Relaxed structures: Pm-3m MgPd(110) on I-43d Bi4Si3O12(110)

11 cells of MgPd(110) on 2 of Bi4Si3O12(110), with [1-13] along [001]; the film is strained by −1.8% and −1.8% in the plane and +1.5% along its normal. The learned potential PET-MAD placed the film on the substrate, for up to three pairs of terminations. DFT then relaxed up to 6 Å on each side of the interface, with the rest of the substrate held and the rest of the film rigid, and the same atoms of each slab alone.

The interface (40 Bi, 66 Mg, 120 O, 66 Pd and 30 Si atoms), relaxed in r2SCAN+rVV10:
322
Lattice="5.9114 8.3599 0 -11.8227 8.3599 0 0 0 44.8" pbc="T T F"
O -1.236 4.658 6.64
O -4.192 13.018 6.64
Bi -3.455 4.82 7.355
Bi -6.41 13.18 7.355
O -7.724 11.581 7.599
O 1.143 11.581 7.599
O -0.188 2.297 7.784
O -3.144 10.657 7.784
Si -0.736 3.811 7.915
Si -3.691 12.171 7.915
Bi -8.194 7.048 8.257
Bi 0.673 7.048 8.257
O -7.641 9.061 8.508
O 1.226 9.061 8.508
O -2.216 3.698 8.68
O -5.171 12.058 8.68
O -4.374 8.1 8.755
O 4.493 8.1 8.755
O 0.283 4.697 8.862
Si -8.014 10.589 8.855
Si 0.853 10.589 8.855
O -2.673 13.057 8.862
Bi 0.358 1.004 9.303
O -6.477 6.398 9.284
O 2.39 6.398 9.284
Bi -2.597 9.363 9.303
O -9.592 10.727 9.292
O -0.724 10.727 9.292
O -4.009 5.55 9.437
O -6.965 13.91 9.437
Si -4.938 6.907 9.659
Si 3.929 6.907 9.659
O -9.375 7.369 9.975
O -0.508 7.369 9.975
O -7.22 11.001 10.241
O 1.647 11.001 10.241
Bi 1.614 4.24 10.542
Bi -1.341 12.6 10.542
Bi -2.781 4.132 10.827
Bi -5.736 12.492 10.827
O 0.068 2.558 11.041
O -2.888 10.918 11.041
O -5.048 7.352 11.223
O 3.819 7.352 11.223
Si -9.602 6.8 11.494
Si -0.735 6.8 11.494
O 0.095 5.418 11.732
O -2.313 6.495 11.699
O -2.861 13.778 11.732
O -5.269 14.855 11.699
Bi -6.936 9.034 11.76
Bi 1.931 9.034 11.76
O -2.307 2.07 12.031
O -5.262 10.43 12.031
O -4.351 4.595 12.284
O -7.307 12.955 12.284
Si -0.73 2.074 12.421
Si -3.685 10.434 12.421
O -9.065 7.901 12.573
O -0.198 7.901 12.573
O -0.198 0.612 12.838
O -3.153 8.972 12.838
Bi -3.955 6.947 13.048
Bi 4.912 6.947 13.048
O 2.121 4.018 13.088
O -7.96 10.407 13.118
O 0.907 10.407 13.118
O -0.835 12.378 13.088
Si -5.172 3.658 13.316
Si -8.128 12.017 13.316
O -6.109 8.207 13.633
O 2.758 8.207 13.633
O -0.571 3.067 13.707
O -3.526 11.426 13.707
Bi 0.479 4.916 14.221
Bi -9.866 9.096 14.221
Bi -0.999 9.096 14.221
Bi -2.477 13.275 14.221
O -2.049 7.247 14.736
O -5.004 15.606 14.736
O -4.631 4.027 14.81
O -7.587 12.387 14.81
Si -6.65 7.837 15.126
Si 2.217 7.837 15.126
O -6.482 6.228 15.324
O 2.385 6.228 15.324
Bi -2.477 2.767 15.394
O -8.224 8.198 15.355
O 0.643 8.198 15.355
Bi -5.432 11.127 15.394
O -1.676 4.792 15.605
O -4.631 13.152 15.605
O 1.28 3.721 15.869
O -1.676 12.081 15.869
Si -2.217 6.27 16.031
Si -5.172 14.63 16.031
O -5.786 8.717 16.193
O 3.081 8.717 16.193
O -3.791 6.287 16.458
O -6.746 14.647 16.458
O -0.835 2.234 16.738
Bi -5.433 4.857 16.668
Bi 3.434 4.857 16.668
O -10.219 9.609 16.708
O -1.352 9.609 16.708
O -3.791 10.594 16.738
Si 0.739 2.613 16.936
Si -2.217 10.972 16.936
O -3.526 3.246 17.253
O -1.352 6.754 17.326
O -6.482 11.606 17.253
O -4.308 15.114 17.326
Bi -8.826 8.36 17.841
Bi -4.392 8.36 17.841
Bi 0.041 8.36 17.841
Bi 4.475 8.36 17.841
O 0.907 3.246 18.43
O -5.786 6.754 18.356
O 3.081 6.754 18.356
O -2.049 11.606 18.43
Si -3.695 2.612 18.746
Si -6.65 10.972 18.746
O -8.224 10.594 18.944
O 0.643 10.594 18.944
Bi -0.999 4.857 19.014
O -5.786 9.609 18.975
O 3.081 9.609 18.975
Bi -3.955 13.217 19.014
O -8.224 6.287 19.225
O 0.643 6.288 19.225
O -10.218 8.746 19.415
O -1.398 8.694 19.439
Si -6.651 6.248 19.63
Si 2.216 6.258 19.64
O -3.236 3.754 19.812
O -6.096 12.051 19.824
O 2.75 4.76 19.977
O -6.072 4.78 20.05
O -5.073 14.59 20.162
O -3.82 8.129 20.34
Bi -9.86 11.11 20.294
Bi -1.023 11.147 20.281
O -2.058 6.212 20.403
Si -10.961 7.809 20.52
O 5.216 8.249 20.475
Si -2.228 7.832 20.551
O -0.162 4.105 20.889
O -6.542 7.237 20.924
O 2.436 7.188 20.977
O -3.017 12.648 21.009
Bi -7.023 13.37 21.343
Bi -3.971 4.868 21.503
Bi -5.343 9.202 21.459
Bi 3.803 9.462 21.598
O -10.198 8.027 21.939
O -1.659 8.338 21.983
O -8.098 11.602 21.976
O -2.404 3.667 22.373
Si -0.769 3.864 22.396
Bi -8.233 7.101 22.428
Bi 0.744 7.296 22.401
O -7.686 9.13 22.351
O -3.585 10.489 22.372
O 0.519 11.7 22.397
Si -3.725 12.109 22.395
O 1.627 9.34 22.462
O -5.295 12.583 22.458
O -0.268 2.342 22.766
O -4.91 7.787 23.091
Si -7.928 10.523 23.192
O 4.241 8.283 23.332
O -0.371 5.089 23.392
Si 0.872 10.463 23.394
O -7.547 13.975 23.662
O -3.094 12.79 23.751
Bi -2.442 8.996 23.971
O -0.31 9.494 24.041
O 1.966 6.969 24.081
Si 3.586 7.022 24.118
O -9.288 10.412 24.112
Bi -11.098 9.228 24.215
O -6.82 10.824 24.298
Bi -2.29 5.859 24.488
O -7.221 7.422 24.54
Si -5.577 7.456 24.527
Bi -5.407 13.762 24.533
O 1.542 10.935 24.804
O -5.006 6.019 25.13
O -4.895 8.512 25.606
O 4.051 7.171 25.686
Mg -2.822 12.695 25.695
Mg -8.045 10.862 25.85
Mg -4.785 4.136 25.938
Mg 0.525 9.444 25.962
Mg -8.371 7.582 26.244
Mg -0.463 3.07 26.707
Mg 0.119 6.109 26.659
Mg -3.895 9.899 26.692
Mg -4.306 6.955 26.843
Pd -1.754 7.999 26.822
Pd -5.536 12.142 26.84
Mg -7.605 13.918 26.844
Mg 4.9 8.463 26.878
Pd -10.349 9.526 26.931
Pd -4.804 14.943 26.944
Pd -2.314 4.989 27.008
Pd 2.998 10.416 27.034
Pd -1.375 11.006 26.964
Pd 1.943 4.176 27.061
Pd -6.814 5.568 27.089
Pd 2.206 7.556 27.076
Pd -6.446 9.047 27.16
Pd 0.802 10.731 28.85
Pd -3.492 11.495 28.945
Pd -4.549 5.376 28.985
Pd 0.276 7.728 28.999
Pd -8.333 9.261 29.017
Pd -7.751 12.266 28.972
Pd -2.902 14.511 28.986
Pd -0.777 1.625 29.086
Mg 1.642 2.748 29.14
Pd -0.241 4.64 29.059
Mg 2.164 5.827 29.113
Mg -2.13 6.564 29.1
Pd 4.608 6.966 29.146
Mg -6.447 7.31 29.109
Mg -10.693 8.071 29.124
Pd -4.028 8.459 29.075
Mg -1.615 9.546 29.069
Mg -5.879 10.448 29.145
Mg -5.334 13.432 29.089
Mg -2.681 3.505 29.151
Mg 2.709 8.893 29.17
Mg -1.059 12.557 29.155
Mg -0.505 3.15 31.319
Mg -4.817 3.871 31.266
Pd 1.908 4.288 31.344
Pd -2.392 5.038 31.349
Pd -6.68 5.785 31.341
Mg 0.03 6.201 31.281
Mg -4.275 6.916 31.289
Mg -8.559 7.693 31.261
Pd -1.853 8.079 31.335
Mg 4.879 8.469 31.339
Pd -6.137 8.841 31.34
Mg 0.56 9.236 31.254
Pd -10.442 9.601 31.331
Mg -3.734 9.999 31.285
Mg -8.027 10.741 31.289
Pd -1.33 11.094 31.332
Mg -3.19 13.019 31.265
Mg -7.5 13.759 31.298
Pd -5.063 14.912 31.345
Pd 2.454 7.329 31.358
Pd 2.989 10.363 31.387
Pd -5.614 11.903 31.351
Pd -0.77 1.619 33.564
Mg 1.648 2.759 33.564
Mg -2.651 3.519 33.564
Pd -0.232 4.659 33.564
Pd -4.532 5.419 33.564
Mg 2.186 5.799 33.564
Mg -2.113 6.559 33.564
Pd 4.604 6.939 33.564
Mg -6.412 7.319 33.564
Pd 0.305 7.699 33.564
Mg -10.712 8.079 33.564
Pd -3.994 8.459 33.564
Mg 2.723 8.839 33.564
Pd -8.293 9.219 33.564
Mg -1.576 9.599 33.564
Mg -5.875 10.359 33.564
Pd 0.842 10.739 33.564
Pd -3.457 11.499 33.564
Pd -7.756 12.259 33.564
Mg -1.039 12.639 33.564
Mg -5.338 13.399 33.564
Pd -2.919 14.539 33.564
Mg -0.505 3.139 35.776
Mg -4.804 3.899 35.776
Pd 1.914 4.279 35.811
Pd -2.385 5.039 35.811
Pd -6.684 5.799 35.811
Mg 0.033 6.179 35.776
Mg -4.266 6.939 35.776
Pd 2.452 7.319 35.811
Mg -8.566 7.699 35.776
Pd -1.848 8.079 35.811
Mg 4.869 8.459 35.776
Pd -6.147 8.839 35.811
Mg 0.57 9.219 35.776
Pd -10.446 9.599 35.811
Mg -3.729 9.979 35.776
Pd 2.989 10.359 35.811
Mg -8.028 10.739 35.776
Pd -1.31 11.119 35.811
Pd -5.609 11.879 35.811
Mg -3.192 13.019 35.776
Mg -7.491 13.779 35.776
Pd -5.072 14.919 35.811
Pd -0.781 1.623 37.899
Pd -0.243 4.662 37.899
Pd -4.542 5.423 37.899
Pd 4.593 6.942 37.899
Pd 0.294 7.703 37.899
Pd -4.005 8.463 37.899
Pd -8.304 9.223 37.899
Pd 0.832 10.742 37.899
Pd -3.468 11.502 37.899
Pd -7.767 12.262 37.899
Pd -2.93 14.542 37.899
Mg 1.639 2.764 38.153
Mg -2.66 3.524 38.153
Mg 2.176 5.804 38.153
Mg -2.123 6.564 38.153
Mg -6.422 7.324 38.153
Mg -10.721 8.084 38.153
Mg 2.714 8.844 38.153
Mg -1.585 9.604 38.153
Mg -5.884 10.364 38.153
Mg -1.048 12.644 38.153
Mg -5.347 13.404 38.153

The strained slab of Pm-3m MgPd(110) alone (66 Mg and 66 Pd atoms), relaxed in r2SCAN+rVV10:
132
Lattice="5.9114 8.3599 0 -11.8227 8.3599 0 0 0 25.6" pbc="T T F"
Mg -0.508 3.131 7.029
Mg -4.807 3.891 7.029
Mg 0.029 6.171 7.029
Mg -4.27 6.931 7.029
Mg -8.569 7.691 7.029
Mg 4.866 8.451 7.03
Mg 0.566 9.211 7.029
Mg -3.733 9.971 7.029
Mg -8.032 10.731 7.029
Mg -3.196 13.011 7.029
Mg -7.494 13.771 7.029
Pd 1.91 4.271 7.359
Pd -2.389 5.031 7.359
Pd -6.688 5.791 7.359
Pd 2.448 7.311 7.359
Pd -1.852 8.071 7.359
Pd -6.151 8.831 7.359
Pd -10.45 9.591 7.359
Pd 2.985 10.351 7.359
Pd -1.314 11.111 7.359
Pd -5.613 11.871 7.359
Pd -5.076 14.911 7.359
Pd -0.773 1.61 9.399
Pd -0.236 4.65 9.4
Pd -4.535 5.41 9.4
Pd 4.601 6.93 9.4
Pd 0.301 7.69 9.4
Pd -3.998 8.45 9.4
Pd -8.297 9.21 9.399
Pd 0.839 10.73 9.4
Pd -3.46 11.49 9.4
Pd -7.76 12.25 9.399
Pd -2.923 14.53 9.399
Mg 1.645 2.75 9.479
Mg -2.654 3.51 9.479
Mg 2.183 5.79 9.48
Mg -2.116 6.55 9.479
Mg -6.416 7.31 9.479
Mg -10.715 8.07 9.479
Mg 2.72 8.83 9.479
Mg -1.579 9.59 9.479
Mg -5.878 10.35 9.48
Mg -1.042 12.63 9.479
Mg -5.341 13.39 9.479
Mg -0.501 3.129 11.659
Mg -4.8 3.889 11.659
Pd 1.917 4.269 11.707
Pd -2.382 5.029 11.707
Pd -6.681 5.789 11.707
Mg 0.036 6.169 11.659
Mg -4.263 6.929 11.659
Pd 2.455 7.309 11.707
Mg -8.562 7.689 11.658
Pd -1.844 8.069 11.707
Mg 4.873 8.449 11.658
Pd -6.144 8.829 11.707
Mg 0.574 9.209 11.659
Pd -10.443 9.589 11.707
Mg -3.725 9.969 11.659
Pd 2.992 10.349 11.707
Mg -8.024 10.729 11.658
Pd -1.307 11.109 11.707
Pd -5.606 11.869 11.707
Mg -3.188 13.009 11.658
Mg -7.487 13.769 11.659
Pd -5.069 14.909 11.707
Pd -0.766 1.607 13.923
Mg 1.653 2.747 13.923
Mg -2.646 3.507 13.923
Pd -0.228 4.647 13.923
Pd -4.527 5.407 13.923
Mg 2.19 5.787 13.923
Mg -2.109 6.547 13.923
Pd 4.608 6.927 13.923
Mg -6.408 7.307 13.923
Pd 0.309 7.687 13.923
Mg -10.707 8.067 13.923
Pd -3.99 8.447 13.923
Mg 2.727 8.827 13.923
Pd -8.289 9.207 13.923
Mg -1.572 9.587 13.923
Mg -5.871 10.347 13.923
Pd 0.847 10.727 13.923
Pd -3.453 11.487 13.923
Pd -7.752 12.247 13.923
Mg -1.034 12.627 13.923
Mg -5.333 13.387 13.923
Pd -2.915 14.527 13.923
Mg -0.501 3.128 16.135
Mg -4.8 3.888 16.135
Mg 0.037 6.168 16.135
Mg -4.262 6.928 16.135
Mg -8.561 7.688 16.135
Mg 4.873 8.447 16.135
Mg 0.574 9.208 16.135
Mg -3.725 9.967 16.135
Mg -8.024 10.727 16.135
Mg -3.187 13.007 16.135
Mg -7.487 13.767 16.135
Pd 1.918 4.268 16.17
Pd -2.381 5.028 16.17
Pd -6.68 5.788 16.17
Pd 2.456 7.308 16.17
Pd -1.843 8.068 16.17
Pd -6.143 8.828 16.17
Pd -10.442 9.588 16.17
Pd 2.993 10.348 16.17
Pd -1.306 11.108 16.17
Pd -5.605 11.868 16.17
Pd -5.068 14.908 16.17
Pd -0.776 1.611 18.258
Pd -0.239 4.651 18.258
Pd -4.538 5.411 18.258
Pd 4.598 6.931 18.258
Pd 0.298 7.691 18.258
Pd -4.001 8.451 18.258
Pd -8.3 9.211 18.258
Pd 0.836 10.731 18.258
Pd -3.463 11.491 18.258
Pd -7.763 12.251 18.258
Pd -2.926 14.531 18.258
Mg 1.643 2.753 18.512
Mg -2.656 3.513 18.512
Mg 2.181 5.793 18.512
Mg -2.118 6.553 18.512
Mg -6.418 7.312 18.512
Mg -10.717 8.072 18.512
Mg 2.718 8.832 18.512
Mg -1.581 9.592 18.512
Mg -5.88 10.352 18.512
Mg -1.044 12.633 18.512
Mg -5.343 13.393 18.512
